Relaxed surfaces of FeSi2 (P4/mmm)

Miller indices refer to the conventional cell with roughly a = 2.7 Å, c = 5.1 Å. A slab's termination, or an adsorbate's site, needn't be the most stable one. Unless it was free, the lattice is the bulk crystal's, which may come from another functional.

A (101) slab (5 Fe and 10 Si atoms), relaxed in r2SCAN:
15
Lattice="2.6837 0 0 0 5.7644 0 0 0 24.7291" pbc="T T F"
Si 1.342 0.586 7.157
Fe 0 4.658 7.735
Si 1.342 2.806 7.974
Si 1.342 5.107 9.496
Fe 0 3.234 9.982
Si 1.342 1.428 10.522
Si 1.342 3.853 11.813
Fe 0 2.016 12.365
Si 1.342 0.179 12.916
Si 1.342 2.605 14.207
Fe 0 0.798 14.747
Si 1.342 4.69 15.234
Si 1.342 1.226 16.755
Fe 0 5.138 16.994
Si 1.342 3.446 17.572

A (110) slab (6 Fe and 12 Si atoms, net moment 2 μB), relaxed in r2SCAN:
18
Lattice="3.7954 0 0 0 5.1016 0 0 0 23.6285" pbc="T T F"
Si 0 1.321 6.973
Si 0 3.781 6.973
Fe 1.898 0 7.104
Si 1.898 1.378 8.911
Si 1.898 3.723 8.911
Fe 0 0 9.021
Fe 1.898 0 10.874
Si 0 1.378 10.865
Si 0 3.724 10.865
Fe 0 0 12.755
Si 1.898 1.378 12.763
Si 1.898 3.724 12.763
Fe 1.898 0 14.608
Si 0 1.378 14.717
Si 0 3.723 14.717
Fe 0 0 16.524
Si 1.898 1.321 16.656
Si 1.898 3.781 16.656

A (100) slab (8 Fe and 16 Si atoms), relaxed in r2SCAN:
24
Lattice="2.6837 0 0 0 10.2032 0 0 0 24.875" pbc="T T F"
Si 1.342 1.372 7.125
Si 1.342 3.73 7.125
Fe 0 0.176 8.464
Fe 0 4.926 8.464
Si 1.342 6.458 9.599
Si 1.342 8.847 9.599
Si 1.342 1.391 9.83
Si 1.342 3.711 9.83
Fe 0 5.133 11.108
Fe 0 10.172 11.108
Si 1.342 6.48 12.411
Si 1.342 8.825 12.411
Si 1.342 1.379 12.464
Si 1.342 3.723 12.464
Fe 0 0.031 13.767
Fe 0 5.07 13.767
Si 1.342 6.492 15.045
Si 1.342 8.812 15.045
Si 1.342 1.356 15.276
Si 1.342 3.746 15.276
Fe 0 5.277 16.411
Fe 0 10.027 16.411
Si 1.342 6.474 17.75
Si 1.342 8.831 17.75

A (111) slab (6 Fe and 12 Si atoms), relaxed in r2SCAN:
18
Lattice="3.7954 0 0 1.8977 5.4431 0 0 0 23.9966" pbc="T T F"
Si 3.795 3.499 6.718
Fe 1.898 4.092 7.627
Si 3.795 5.436 7.999
Si 1.898 2.213 8.778
Fe 3.795 3.487 9.394
Si 1.898 4.767 9.79
Si 3.795 1.526 10.601
Fe 1.898 2.787 11.119
Si 3.795 4.087 11.59
Si 1.898 0.844 12.406
Fe 3.795 2.145 12.878
Si 1.898 3.406 13.395
Si 3.795 0.165 14.207
Fe 1.898 1.444 14.603
Si 3.795 2.719 15.219
Si 3.795 4.939 15.997
Fe 3.795 0.84 16.369
Si 1.898 1.433 17.278
